Relaxed point defects in K3NO4 (Pnma)

Each is one defect in a periodic cell, named by the atoms that it adds and removes. Nearby atoms may have rearranged, and its site needn't be the most stable one. Unless it was free, the lattice is the bulk crystal's, which may come from another functional.

One O vacancy (K24N8O31, charge +2), loosely relaxed in r2SCAN:
63
Lattice="0 7.9334 -5.6808 0 7.9334 5.6808 10.857 0 0" pbc="T T T"
O 1.2 7.077 -4.896
K 3.917 7.881 -4.64
N 1.281 5.944 -4.088
K 9.285 7.891 -3.855
O 6.64 7.098 -3.627
K 6.188 9.836 -3.52
O 2.471 5.955 -3.396
O 0.224 5.958 -3.181
O 10.643 9.989 -2.568
O 8.401 9.899 -2.251
K 4.681 5.958 -2.12
O 4.248 3.151 -1.98
K 1.577 3.827 -2.036
K 1.57 8.053 -1.957
O 4.243 8.762 -1.983
O 4.183 11.053 -2.019
K 1.562 11.787 -1.679
N 9.621 9.935 -1.611
N 4.153 2.008 -1.21
N 4.154 9.911 -1.212
K 6.964 3.922 -1.018
K 9.847 5.983 -0.98
K 6.953 8 -1.012
K 6.992 11.854 -0.977
O 9.851 3.147 -0.844
O 9.776 8.771 -0.849
O 9.703 11.067 -0.81
K 10.069 13.862 -0.699
O 2.958 2.048 -0.474
O 2.96 9.889 -0.491
O 5.224 1.953 -0.325
O 5.222 9.953 -0.321
O 5.625 5.956 0.323
O 5.667 13.89 0.354
O 7.872 5.956 0.581
O 1.194 6.895 0.623
O 7.919 13.884 0.566
K 0.759 9.983 0.726
K 0.78 1.857 0.796
O 1.196 12.724 0.813
K 4.027 7.962 1.024
K 3.922 11.962 1.025
K 4.075 3.947 1.058
N 6.657 5.963 1.257
N 6.721 13.887 1.265
N 1.247 6.207 1.673
K 9.093 3.887 1.758
K 9.123 7.994 1.764
K 9.296 11.942 1.819
O 6.561 4.822 2.05
O 6.561 7.116 2.033
O 6.637 12.741 2.05
O 2.365 5.894 2.174
K 6.193 9.983 2.162
O 0.187 5.846 2.258
O 10.662 9.83 3.102
O 8.434 9.954 3.461
K 4.708 5.964 3.648
O 4.158 8.794 3.67
K 1.579 8.052 4.023
N 9.662 9.905 4.08
K 7.017 7.986 4.707
O 9.745 8.778 4.886

One O vacancy (K24N8O31, charge +1, atomic moments summing to 0.8 μB), relaxed in r2SCAN:
63
Lattice="0 7.9334 -5.6808 0 7.9334 5.6808 10.857 0 0" pbc="T T T"
O 1.153 7.077 -4.877
K 3.902 7.89 -4.648
N 1.255 5.938 -4.079
K 9.29 7.855 -3.834
O 6.625 7.097 -3.655
K 6.182 9.871 -3.547
O 2.465 5.949 -3.41
O 0.221 5.94 -3.145
O 10.637 9.944 -2.545
O 8.39 9.9 -2.276
K 4.669 5.957 -2.113
O 4.252 3.155 -1.99
K 1.574 3.844 -1.985
O 4.249 8.771 -2.006
O 4.23 11.066 -2.015
K 1.569 8.011 -1.885
K 1.548 11.843 -1.751
N 9.6 9.916 -1.606
N 4.161 2.019 -1.202
N 4.163 9.918 -1.223
K 6.986 3.939 -1.037
K 6.972 7.986 -1.01
K 6.975 11.848 -0.993
O 9.807 3.134 -0.827
K 10.024 5.954 -0.784
O 9.715 8.759 -0.836
O 9.681 11.056 -0.814
K 10.073 13.861 -0.777
O 2.961 2.056 -0.476
O 2.964 9.912 -0.525
O 5.227 1.992 -0.309
O 5.219 9.928 -0.312
O 5.632 5.962 0.308
O 5.652 13.893 0.322
O 7.905 13.884 0.541
O 7.881 5.952 0.563
O 1.296 6.909 0.57
K 0.758 9.91 0.712
K 0.764 1.867 0.783
O 1.161 12.719 0.823
K 3.935 7.91 1.012
K 3.9 11.959 1.007
K 4.003 4.009 1.063
N 6.668 5.965 1.237
N 6.703 13.885 1.237
K 9.148 3.94 1.803
N 1.276 6.417 1.804
K 9.218 7.915 1.808
K 9.307 11.942 1.813
O 6.566 4.825 2.034
O 6.579 7.117 2.017
O 6.62 12.738 2.02
K 6.189 9.937 2.139
O 0.158 5.787 2.195
O 2.418 5.9 2.263
O 10.669 9.851 3.122
O 8.43 9.943 3.432
K 4.682 5.978 3.612
O 4.189 8.801 3.694
K 1.589 8.021 4.01
N 9.65 9.904 4.076
K 6.997 7.996 4.692
O 9.722 8.768 4.874

One K vacancy (K23N8O32, charge -1), relaxed in r2SCAN:
63
Lattice="0 7.9334 -5.6808 0 7.9334 5.6808 10.857 0 0" pbc="T T T"
O 1.22 6.943 -4.891
K 3.803 7.902 -4.664
N 1.26 5.852 -4.048
K 9.525 8.039 -4.012
O 6.588 7.122 -3.678
K 6.217 9.916 -3.602
O 2.455 5.86 -3.335
O 0.199 5.932 -3.14
O 10.68 9.912 -2.389
O 8.418 9.915 -2.329
K 4.661 5.936 -2.109
O 4.283 3.124 -2.021
O 4.279 8.764 -2.032
O 4.276 11.057 -2.04
K 1.576 7.992 -1.893
K 1.575 11.832 -1.902
K 1.457 3.82 -1.675
N 9.578 9.915 -1.559
N 4.186 1.979 -1.221
N 4.189 9.913 -1.25
K 6.987 7.959 -1.06
K 6.988 11.872 -1.06
K 6.975 3.902 -1.039
O 9.632 3.129 -0.915
O 9.597 8.77 -0.762
O 9.6 11.064 -0.769
K 10.105 6.025 -0.728
K 10.104 13.803 -0.73
O 2.983 9.913 -0.567
O 2.997 1.98 -0.545
O 5.241 1.982 -0.296
O 5.235 9.916 -0.329
O 5.631 5.932 0.298
O 5.633 13.894 0.3
O 7.89 5.913 0.537
O 7.891 13.92 0.537
K 0.739 9.915 0.694
O 1.22 4.95 0.792
O 1.158 7.226 0.903
O 1.156 12.603 0.904
K 3.804 3.994 1.013
K 3.869 7.894 1.035
K 3.866 11.935 1.033
N 6.685 5.921 1.223
N 6.687 13.913 1.225
N 1.26 6.043 1.632
K 9.526 3.853 1.665
K 9.287 7.862 1.844
K 9.287 11.968 1.844
O 6.59 4.783 2.007
O 6.6 7.072 2.007
O 6.605 12.766 2.014
K 6.183 9.914 2.078
O 2.454 6.035 2.346
O 0.2 5.966 2.541
O 10.594 9.914 3.061
O 8.343 9.914 3.307
K 4.66 5.963 3.572
O 4.286 8.762 3.668
K 1.456 8.078 4.006
N 9.563 9.913 4
K 6.977 7.994 4.642
O 9.632 8.768 4.77

One interstitial O atom (K24N8O33, charge -2), loosely relaxed in r2SCAN:
65
Lattice="0 7.9334 -5.6808 0 7.9334 5.6808 10.857 0 0" pbc="T T T"
O 1.221 7.225 -4.829
K 3.87 8.008 -4.605
N 1.289 6.054 -4.086
K 9.091 7.972 -3.572
O 6.53 6.985 -3.508
K 6.254 9.92 -3.541
O 2.492 6.02 -3.381
O 0.234 6.024 -3.175
O 10.569 9.948 -2.342
O 4.117 3.19 -2.056
K 4.685 5.801 -2.069
O 4.277 8.775 -1.972
O 4.275 11.076 -2.013
K 1.544 3.916 -1.907
O 8.311 9.946 -1.907
K 1.541 11.869 -1.872
K 1.517 8.023 -1.843
N 9.548 9.952 -1.371
N 4.04 2.019 -1.298
O 9.927 3.189 -1.28
N 4.189 9.941 -1.217
K 6.92 7.966 -0.93
K 6.907 11.934 -0.945
K 7.236 3.669 -0.787
K 10.093 5.807 -0.676
K 10.095 14.06 -0.686
O 2.859 2.008 -0.558
O 9.707 8.791 -0.603
O 2.979 9.951 -0.555
O 9.7 11.13 -0.623
O 5.121 1.968 -0.443
O 5.219 9.956 -0.279
O 5.611 5.882 0.312
O 5.602 14.018 0.314
O 7.857 5.925 0.594
K 0.836 9.984 0.571
O 7.853 13.964 0.591
K 0.223 2.016 0.73
O 1.221 7.013 0.748
O 8.261 2.012 0.814
O 1.235 4.727 0.847
O 1.219 12.874 0.759
K 3.897 3.952 1.048
K 3.869 7.873 0.951
K 3.868 12.016 0.964
N 6.636 6.007 1.252
N 6.632 13.898 1.252
N 1.299 5.903 1.584
K 9.307 7.822 1.802
K 9.301 12.075 1.816
O 6.527 7.254 1.878
O 6.519 12.657 1.886
K 9.082 3.983 2.113
O 6.526 4.996 2.182
K 6.165 9.957 2.188
O 2.503 5.941 2.29
O 0.246 5.926 2.498
O 10.747 9.943 2.701
O 8.505 9.941 3.102
O 4.074 8.848 3.529
K 4.682 6.21 3.617
N 9.769 9.945 3.685
K 1.538 8.044 3.766
O 9.933 8.766 4.398
K 7.266 8.286 4.892

One interstitial O atom (K24N8O33, charge -1, atomic moments summing to 0.8 μB), loosely relaxed in r2SCAN:
65
Lattice="0 7.9334 -5.6808 0 7.9334 5.6808 10.857 0 0" pbc="T T T"
O 1.178 7.194 -4.808
K 3.86 7.961 -4.627
N 1.271 6.016 -4.072
K 9.212 7.904 -3.667
O 6.567 7.034 -3.562
K 6.215 9.937 -3.577
O 2.477 5.992 -3.38
O 0.229 5.974 -3.149
O 10.603 9.944 -2.401
K 4.682 5.855 -2.077
O 8.338 9.946 -2.122
O 4.15 3.164 -2.027
O 4.272 8.789 -1.994
O 4.268 11.086 -2.013
K 1.536 3.911 -1.874
K 1.55 11.883 -1.85
K 1.545 8.007 -1.837
N 9.548 9.95 -1.482
N 4.076 2.014 -1.24
N 4.178 9.944 -1.223
O 9.849 3.169 -1.118
K 6.932 7.995 -0.959
K 6.928 11.903 -0.966
K 7.112 3.787 -0.868
K 10.09 5.867 -0.702
O 9.651 8.8 -0.698
O 9.652 11.114 -0.715
K 10.092 14.02 -0.708
O 2.965 9.948 -0.557
O 2.879 2.011 -0.526
O 5.14 2.003 -0.354
O 5.206 9.953 -0.282
O 5.622 5.917 0.313
O 5.619 13.981 0.312
O 7.873 5.952 0.568
K 0.792 9.961 0.609
O 7.87 13.945 0.566
K 0.49 2.008 0.743
O 8.296 2.023 0.754
O 1.199 7.052 0.767
O 1.197 12.84 0.771
O 1.183 4.764 0.87
K 3.869 3.997 1.047
K 3.871 7.898 0.975
K 3.869 11.999 0.982
N 6.659 6.001 1.244
N 6.656 13.901 1.242
N 1.276 5.943 1.604
K 9.306 7.873 1.791
K 9.3 12.024 1.788
O 6.557 7.215 1.926
O 6.554 12.69 1.93
K 9.21 4.063 2.026
O 6.569 4.939 2.126
K 6.155 9.953 2.156
O 2.484 5.968 2.294
O 0.236 5.984 2.53
O 10.702 9.953 2.838
O 8.46 9.947 3.202
K 4.683 6.122 3.6
O 4.143 8.813 3.632
K 1.536 8.049 3.797
N 9.706 9.944 3.811
O 9.854 8.781 4.552
K 7.122 8.174 4.809

One interstitial K atom (K25N8O32, charge +1), loosely relaxed in r2SCAN:
65
Lattice="0 7.9334 -5.6808 0 7.9334 5.6808 10.857 0 0" pbc="T T T"
O 1.107 7.135 -4.732
K 3.855 7.846 -4.704
N 1.259 5.932 -4.038
O 6.579 7.19 -3.733
K 9.347 7.649 -3.577
O 2.473 5.936 -3.38
K 5.849 9.923 -3.31
O 0.239 5.821 -3.09
O 10.549 9.915 -2.605
O 8.295 9.919 -2.394
K 4.636 6.038 -2.133
O 4.358 3.126 -2.005
O 4.061 11.076 -1.951
O 4.067 8.761 -1.949
K 1.628 3.862 -1.841
K 1.486 7.973 -1.817
K 1.485 11.862 -1.817
N 9.507 9.919 -1.685
K 6.911 4.079 -1.256
N 4.286 1.982 -1.22
N 4.035 9.919 -1.163
K 6.951 7.978 -0.988
K 6.957 11.864 -0.985
O 9.812 3.131 -0.884
O 9.578 8.774 -0.899
O 9.582 11.066 -0.903
K 10.141 5.829 -0.696
K 10.143 14.001 -0.701
O 3.093 1.984 -0.514
O 2.895 9.918 -0.407
O 5.364 1.984 -0.305
O 5.166 9.923 -0.342
O 5.637 5.909 0.254
O 5.639 13.924 0.259
O 7.889 5.86 0.487
O 7.891 13.984 0.489
K 7.99 1.969 0.562
K 0.677 9.919 0.64
K 0.854 1.983 0.777
O 1.191 7.051 0.776
O 1.191 12.781 0.778
O 1.107 4.764 0.95
K 3.852 4.054 0.973
K 3.876 7.863 1.021
K 3.875 11.973 1.021
N 6.679 5.886 1.171
N 6.682 13.962 1.175
N 1.257 5.969 1.644
K 9.297 7.883 1.744
K 9.298 11.954 1.749
O 6.614 7.034 1.949
O 6.576 4.737 1.963
K 6.21 9.917 2.042
O 6.627 12.826 1.969
K 9.341 4.25 2.087
O 2.471 5.966 2.302
O 0.235 6.079 2.588
O 10.646 9.921 3.028
O 8.414 9.915 3.422
K 4.626 5.868 3.552
O 4.358 8.769 3.678
K 1.627 8.04 3.838
N 9.688 9.917 4
K 6.903 7.813 4.413
O 9.817 8.765 4.79

O in place of one K atom (K23N8O33, charge +1), loosely relaxed in r2SCAN:
64
Lattice="0 7.9334 -5.6808 0 7.9334 5.6808 10.857 0 0" pbc="T T T"
K 3.843 7.9 -4.718
N 1.23 5.793 -4.036
O 6.526 7.127 -3.704
K 9.183 7.759 -3.639
K 6.242 9.922 -3.599
O 2.442 5.935 -3.418
O 0.224 5.945 -3.102
K 1.441 8.408 -2.4
O 8.418 9.988 -2.232
K 4.621 6.043 -2.073
O 4.279 8.779 -2.084
O 4.307 11.069 -2.07
O 4.378 3.151 -2.031
K 1.791 12.011 -1.787
O 10.521 10.606 -1.706
K 1.696 3.953 -1.647
N 4.273 1.992 -1.26
N 4.175 9.915 -1.293
N 9.408 9.899 -1.276
O 9.756 8.573 -1.062
K 6.862 11.858 -1.054
O 9.717 3.36 -1.017
K 6.853 4.025 -1.027
K 6.986 8.009 -0.968
K 9.975 13.391 -0.877
K 10.241 6.098 -0.676
O 2.95 9.921 -0.657
O 3.074 1.984 -0.597
O 5.317 1.98 -0.325
O 5.187 9.903 -0.34
O 8.953 10.43 -0.063
O 10.759 0.964 0.254
O 5.57 13.895 0.29
O 5.683 5.969 0.383
O 7.962 5.918 0.486
O 7.821 13.908 0.508
K 0.771 9.86 0.618
O 1.081 14.678 0.645
O 1.261 4.96 0.826
O 1.175 7.239 0.943
K 3.831 7.918 0.95
K 3.855 3.994 1.038
K 3.885 11.901 1.049
O 1.121 12.482 1.041
N 6.796 5.944 1.238
N 6.61 13.91 1.204
K 9.594 3.821 1.696
N 1.306 6.061 1.66
K 9.358 7.895 1.701
K 9.187 12.17 1.809
O 6.737 4.809 2.022
O 6.775 7.104 2.021
K 6.267 9.919 1.97
O 6.542 12.773 2.008
O 2.509 6.065 2.342
O 0.25 5.971 2.575
O 10.644 10.026 3.149
K 4.764 6.019 3.471
O 8.494 9.935 3.48
O 4.379 8.794 3.618
N 9.632 10.394 3.792
K 1.567 8.038 3.971
K 6.986 7.951 4.666
O 9.855 8.281 5.206

O in place of one K atom (K23N8O33, charge -1), loosely relaxed in r2SCAN:
64
Lattice="0 7.9334 -5.6808 0 7.9334 5.6808 10.857 0 0" pbc="T T T"
K 3.864 8.005 -4.588
O 2.625 5.793 -4.138
O 6.534 7.191 -3.656
K 9.418 7.831 -3.673
K 6.216 10.01 -3.624
O 0.484 6.077 -2.952
O 10.579 9.909 -2.4
O 8.326 9.999 -2.361
O 4.395 8.882 -2.063
O 4.237 3.155 -2.034
K 4.197 6.152 -2.022
O 1.435 6.603 -2.048
K 1.547 3.953 -1.862
O 4.398 11.159 -1.926
K 1.587 11.75 -1.812
N 9.466 9.932 -1.571
N 4.158 2.03 -1.229
N 4.288 9.951 -1.213
K 6.942 4.031 -1.055
K 6.905 7.934 -1.1
K 6.982 11.891 -0.998
O 9.763 3.162 -0.838
O 9.403 8.765 -0.81
K 9.87 13.889 -0.847
O 9.54 11.048 -0.743
K 10.229 6.102 -0.612
O 2.96 2.033 -0.525
O 3.101 9.929 -0.533
O 5.212 2.052 -0.314
O 5.346 9.884 -0.276
O 5.608 5.989 0.34
K 0.768 9.544 0.309
O 5.652 13.933 0.323
O 1.094 14.932 0.478
O 7.872 5.99 0.564
O 0.864 12.705 0.653
O 7.891 13.933 0.654
K 0.803 1.894 0.864
O 1.19 4.768 0.941
O 1.171 7.074 1.043
K 3.796 7.865 0.993
K 4.127 11.828 1.028
K 3.867 4.047 1.071
N 1.413 13.819 1.13
N 6.671 5.981 1.256
N 6.652 13.958 1.293
K 9.321 4.003 1.768
N 1.259 5.902 1.752
K 9.286 7.906 1.869
K 9.367 11.982 1.872
O 6.587 4.833 2.031
O 6.584 7.117 2.062
K 6.239 9.844 2.143
O 6.533 12.846 2.113
O 2.466 5.893 2.45
O 0.199 5.865 2.654
O 10.631 9.938 3.085
O 8.389 9.963 3.432
K 4.66 6.004 3.65
O 4.254 8.799 3.691
K 1.546 8.065 3.761
N 9.632 9.953 4.062
K 7.002 8.044 4.773
O 9.736 8.805 4.85

O in place of one K atom (K23N8O33, charge -3), loosely relaxed in r2SCAN:
64
Lattice="0 7.9334 -5.6808 0 7.9334 5.6808 10.857 0 0" pbc="T T T"
O 2.41 6.021 -4.112
K 9.361 7.859 -3.934
K 6.054 10.025 -3.761
O 6.833 7.04 -3.601
O 0.265 5.95 -3.322
K 4.493 6.278 -2.632
O 10.628 9.865 -2.579
K 1.895 8.018 -2.42
O 8.357 9.881 -2.405
K 1.763 4.051 -2.162
O 4.421 8.947 -2.096
O 4.387 11.216 -1.886
K 1.591 11.772 -1.871
N 9.551 9.851 -1.682
N 4.21 1.997 -1.374
N 4.262 9.983 -1.226
K 6.986 4.17 -1.132
K 6.971 7.937 -1.068
O 2.692 6.09 -1.019
K 6.967 11.805 -1.027
O 9.675 3.281 -0.901
O 9.611 8.698 -0.911
O 9.625 10.973 -0.869
K 9.836 13.749 -0.865
K 10.705 6.093 -0.811
O 3.044 2.059 -0.644
O 3.01 9.924 -0.617
O 5.298 2.221 -0.534
O 5.251 9.902 -0.24
O 5.639 13.997 0.4
O 5.804 6.057 0.524
O 7.881 13.832 0.462
O 0.771 14.98 0.464
K 0.839 2.099 0.596
K 3.692 4.393 0.555
O 8.061 6.006 0.576
K 0.776 9.787 0.617
O 0.892 12.655 0.558
K 3.651 7.669 0.69
K 3.938 11.971 0.894
O 1.017 4.81 1.127
O 1.026 7.161 1.211
N 1.118 13.881 1.233
N 6.735 13.878 1.227
N 6.897 5.979 1.352
K 9.37 4.013 1.766
K 9.343 11.983 1.814
N 1.187 5.963 1.888
K 9.391 7.883 1.91
O 6.631 12.691 1.955
O 6.839 4.789 2.082
K 6.196 9.755 2.093
O 6.897 7.064 2.234
O 2.452 5.932 2.466
O 0.216 5.93 2.866
O 10.657 9.96 3.161
O 8.391 10.002 3.347
O 4.201 10.92 3.323
K 4.725 6.023 3.552
O 4.344 8.679 3.706
K 1.667 8.019 3.901
N 9.585 10.026 4.06
K 6.928 8.087 4.794
O 9.626 8.933 4.91

O in place of one K atom (K23N8O33, charge -2, atomic moments summing to 0.8 μB), loosely relaxed in r2SCAN:
64
Lattice="0 7.9334 -5.6808 0 7.9334 5.6808 10.857 0 0" pbc="T T T"
O 0.951 7.083 -5.029
K 9.353 7.878 -3.93
K 6.038 9.828 -3.775
O 2.429 5.981 -3.75
O 6.804 7.067 -3.646
O 0.215 5.927 -3.239
O 10.635 9.913 -2.6
K 4.607 6.178 -2.429
O 8.368 9.907 -2.403
K 1.776 8.051 -2.23
K 1.65 3.988 -1.974
O 4.376 8.867 -2.027
O 4.338 11.153 -1.988
K 1.562 11.817 -1.858
N 9.571 9.896 -1.695
N 4.202 2.029 -1.391
N 4.236 9.973 -1.236
K 7.033 4.08 -1.146
K 6.984 8.011 -1.058
K 6.955 11.852 -1.111
O 9.739 3.203 -0.898
O 9.65 8.742 -0.922
O 9.643 11.026 -0.89
K 10.333 6.026 -0.793
O 2.713 6.079 -0.829
K 10.005 13.855 -0.81
O 3.052 2.041 -0.636
O 5.309 2.153 -0.562
O 2.996 9.947 -0.597
O 5.239 9.969 -0.263
O 5.758 6.029 0.285
O 7.906 13.857 0.435
O 5.661 13.983 0.352
O 8.011 5.998 0.51
K 0.79 9.828 0.644
K 0.872 2.024 0.656
O 1.033 12.699 0.659
K 3.841 4.219 0.759
K 3.802 7.799 0.854
K 3.887 12.022 0.898
O 1.052 4.791 1.012
O 1.067 7.111 1.019
N 6.79 5.993 1.198
N 6.745 13.891 1.196
N 1.186 13.884 1.416
K 9.342 11.944 1.748
K 9.326 4.014 1.763
N 1.199 5.95 1.764
K 9.354 7.881 1.853
O 6.667 12.713 1.941
O 6.69 4.836 1.969
O 6.72 7.121 2.023
K 6.215 9.913 2.085
O 2.443 5.94 2.385
O 0.199 5.957 2.729
O 10.686 9.917 3.116
O 8.428 9.968 3.344
O 4.197 11.046 3.403
K 4.683 6.047 3.577
O 4.295 8.768 3.568
K 1.656 7.991 3.92
N 9.634 9.968 4.035
K 6.946 8.052 4.679
O 9.69 8.851 4.856

O in place of one N atom (K24N7O33, charge +1), loosely relaxed in r2SCAN:
64
Lattice="0 7.9334 -5.6808 0 7.9334 5.6808 10.857 0 0" pbc="T T T"
K 3.85 7.815 -4.872
O 1.145 7.109 -4.838
N 1.245 5.986 -4.032
K 6.439 9.925 -3.873
K 9.312 7.876 -3.843
O 6.573 7.088 -3.708
O 2.441 6.03 -3.323
O 0.192 5.972 -3.124
O 10.682 9.916 -2.473
O 4.406 8.796 -2.381
O 4.374 11.04 -2.405
O 3.631 9.907 -2.331
O 8.424 9.918 -2.258
O 4.18 3.129 -2.072
K 4.685 5.955 -2.128
K 1.501 3.916 -1.82
K 1.522 7.968 -1.752
K 1.525 11.865 -1.758
N 9.628 9.919 -1.557
N 4.12 1.981 -1.284
K 6.994 3.955 -1.059
K 6.974 8.032 -0.998
K 6.975 11.802 -0.996
O 9.648 3.134 -0.803
O 9.702 8.776 -0.771
O 9.703 11.065 -0.775
K 10.088 5.943 -0.706
K 10.092 13.891 -0.707
O 2.938 1.981 -0.563
O 5.2 1.986 -0.404
O 3.341 9.919 -0.237
O 4.664 9.913 -0.026
O 5.653 5.976 0.246
O 5.654 13.858 0.246
O 7.892 5.972 0.535
O 7.892 13.867 0.534
K 0.749 1.985 0.746
K 3.843 4.094 0.797
O 1.141 4.791 0.843
K 0.789 9.917 0.814
O 1.199 7.081 0.875
O 1.201 12.752 0.877
K 3.858 7.715 1.145
K 3.859 12.11 1.139
N 6.682 5.97 1.196
N 6.683 13.868 1.196
N 1.24 5.914 1.648
K 9.313 4.03 1.836
K 9.298 7.878 1.855
K 9.298 11.958 1.855
O 6.573 4.82 1.976
O 6.571 7.115 1.981
O 6.575 12.724 1.984
K 6.161 9.916 2.174
O 2.438 5.871 2.353
O 0.19 5.931 2.56
O 10.624 9.916 3.179
O 8.373 9.919 3.394
K 4.679 5.944 3.548
O 4.185 8.763 3.615
K 1.503 7.981 3.86
N 9.57 9.919 4.094
K 6.993 7.949 4.62
O 9.645 8.777 4.885

O in place of one N atom (K24N7O33, charge -1), loosely relaxed in r2SCAN:
64
Lattice="0 7.9334 -5.6808 0 7.9334 5.6808 10.857 0 0" pbc="T T T"
O 1.163 7.027 -4.897
K 3.868 7.792 -4.696
N 1.242 5.867 -4.122
K 9.31 7.863 -3.858
O 6.686 7.082 -3.66
O 2.448 5.833 -3.457
K 5.899 9.951 -3.311
O 0.201 5.882 -3.185
O 10.64 9.925 -2.536
O 8.372 9.92 -2.378
K 4.699 5.795 -2.166
O 4.142 8.281 -2.056
O 4.168 11.6 -2.131
O 4.237 3.133 -1.93
K 1.536 7.918 -1.893
K 1.593 11.898 -1.903
K 1.567 3.896 -1.82
N 9.55 9.918 -1.652
O 4.053 9.842 -1.206
N 4.163 1.985 -1.148
K 6.906 7.99 -1.037
K 6.881 11.837 -1.026
K 7.024 3.9 -0.908
O 9.62 8.768 -0.871
O 9.615 11.061 -0.861
O 9.764 3.136 -0.803
K 10.079 5.955 -0.8
K 10.081 13.857 -0.788
O 2.962 1.983 -0.451
O 2.872 9.86 -0.547
O 5.221 1.986 -0.236
O 5.429 9.889 0.01
O 5.69 5.961 0.332
O 5.682 13.88 0.342
O 7.948 5.986 0.504
O 7.936 13.861 0.516
K 0.679 9.917 0.679
K 0.791 1.994 0.796
O 1.144 4.868 0.79
O 1.091 7.161 0.757
K 3.917 11.927 0.806
O 1.114 12.669 0.76
K 3.93 7.895 0.891
K 3.856 4.131 0.963
N 6.758 5.972 1.231
N 6.745 13.875 1.242
N 1.228 6.033 1.561
K 9.314 4.046 1.827
K 9.288 7.925 1.778
K 9.282 11.913 1.78
O 6.709 4.838 2.014
O 6.689 7.122 2.016
O 6.678 12.727 2.031
O 2.433 6.072 2.22
K 6.2 9.922 2.303
O 0.195 6.016 2.506
O 10.674 9.916 3.143
K 4.709 6.104 3.509
O 8.441 9.917 3.453
O 4.24 8.769 3.755
K 1.564 8 3.873
N 9.658 9.919 4.101
K 7.018 8.001 4.762
O 9.762 8.776 4.889

O in place of one N atom (K24N7O33, charge -2, atomic moments summing to 0.8 μB), relaxed in r2SCAN:
64
Lattice="0 7.9334 -5.6808 0 7.9334 5.6808 10.857 0 0" pbc="T T T"
O 1.134 6.987 -4.881
K 3.858 7.715 -4.661
N 6.813 6.021 -4.269
K 9.33 7.858 -3.832
O 6.709 7.269 -3.674
O 2.421 5.681 -3.54
O 6.96 5.03 -3.298
O 0.173 5.71 -3.258
K 5.7 9.934 -2.905
O 10.614 9.931 -2.608
O 8.36 9.94 -2.421
K 4.687 5.742 -2.21
O 3.23 9.38 -2.092
K 1.304 7.753 -1.951
O 3.926 8.095 -2.011
K 1.672 11.878 -2.003
O 4.326 11.913 -1.952
K 1.624 3.874 -1.755
O 4.34 3.179 -1.733
N 9.542 9.935 -1.712
K 6.938 12.003 -1.068
N 4.227 2.017 -0.98
K 7.011 8.009 -1.005
K 10.02 5.825 -0.877
O 9.627 8.775 -0.928
O 9.63 11.073 -0.921
K 7.025 3.867 -0.794
O 2.595 9.681 -0.825
K 10.046 13.852 -0.814
O 9.801 3.085 -0.748
O 2.99 1.994 -0.357
O 5.743 10.014 -0.071
O 5.225 1.995 -0.011
O 5.721 6.02 0.333
O 7.988 6.011 0.501
K 0.665 9.902 0.639
K 3.874 11.715 0.556
O 1.084 12.636 0.609
O 5.685 13.726 0.647
O 7.94 13.924 0.576
O 0.958 7.124 0.697
K 4.031 8.099 0.678
K 0.825 1.951 0.824
O 1.146 4.85 0.82
K 3.936 4.169 1.109
N 6.795 6.037 1.229
N 1.214 6.061 1.533
N 1.221 13.693 1.485
K 9.246 11.811 1.685
K 9.317 7.945 1.769
K 9.328 4.062 1.85
O 6.737 4.932 2.032
O 6.751 7.213 1.984
O 2.457 6.196 2.109
K 6.235 10.03 2.298
O 0.239 6.029 2.545
O 10.704 9.915 3.164
K 4.74 6.318 3.431
O 8.463 9.906 3.49
K 1.615 7.986 3.905
O 4.348 8.829 3.888
N 9.687 9.893 4.125
K 7.001 8.078 4.898
O 9.804 8.733 4.885

K in place of one O atom (K25N8O31, charge +1), loosely relaxed in r2SCAN:
64
Lattice="0 7.9334 -5.6808 0 7.9334 5.6808 10.857 0 0" pbc="T T T"
O 1.177 7.134 -4.692
K 3.829 7.919 -4.722
N 1.322 5.959 -3.963
K 9.354 7.829 -3.789
O 6.729 7.131 -3.714
K 6.242 9.769 -3.573
O 2.555 5.96 -3.3
O 0.326 5.876 -2.99
O 10.62 10.022 -2.568
K 1.613 3.463 -2.47
O 8.374 9.934 -2.321
K 4.91 6.073 -2.249
K 1.536 8.165 -1.967
O 4.266 8.78 -1.963
O 4.277 3.312 -1.915
O 4.294 11.07 -1.884
K 1.541 11.879 -1.718
N 9.575 9.929 -1.642
N 4.119 2.136 -1.183
N 4.183 9.908 -1.137
K 6.975 3.927 -0.987
K 6.962 11.837 -1.006
O 9.787 3.175 -0.908
K 6.994 8.054 -0.92
O 9.7 8.724 -0.945
O 9.636 11.014 -0.779
K 10.042 5.984 -0.676
K 10.127 13.875 -0.707
O 2.924 2.224 -0.45
K 2.589 5.478 -0.529
O 2.963 9.903 -0.475
O 5.187 1.988 -0.309
O 5.21 9.875 -0.206
O 5.512 5.934 0.333
O 5.669 13.941 0.306
O 7.779 5.971 0.535
O 7.932 13.884 0.465
K 0.698 1.945 0.707
K 0.667 9.756 0.654
O 1.093 7.173 0.896
O 1.246 12.788 0.877
K 3.959 12.004 0.97
N 6.586 5.974 1.243
K 3.85 7.957 1.158
N 6.759 13.909 1.181
K 4.135 3.824 1.344
N 1.102 5.876 1.541
K 9.194 4.044 1.842
K 9.306 11.951 1.845
K 9.218 7.831 1.882
O 6.495 7.138 1.999
O 6.673 12.762 1.969
O 6.538 4.851 2.062
O 2.405 5.752 2.159
K 6.165 9.978 2.185
O 0.145 5.893 2.559
O 10.566 9.772 3.095
O 8.354 9.955 3.438
K 4.595 6.003 3.607
O 4.057 8.968 3.657
K 1.507 7.896 3.809
N 9.581 9.908 4.066
K 6.996 7.996 4.666
O 9.63 8.812 4.92
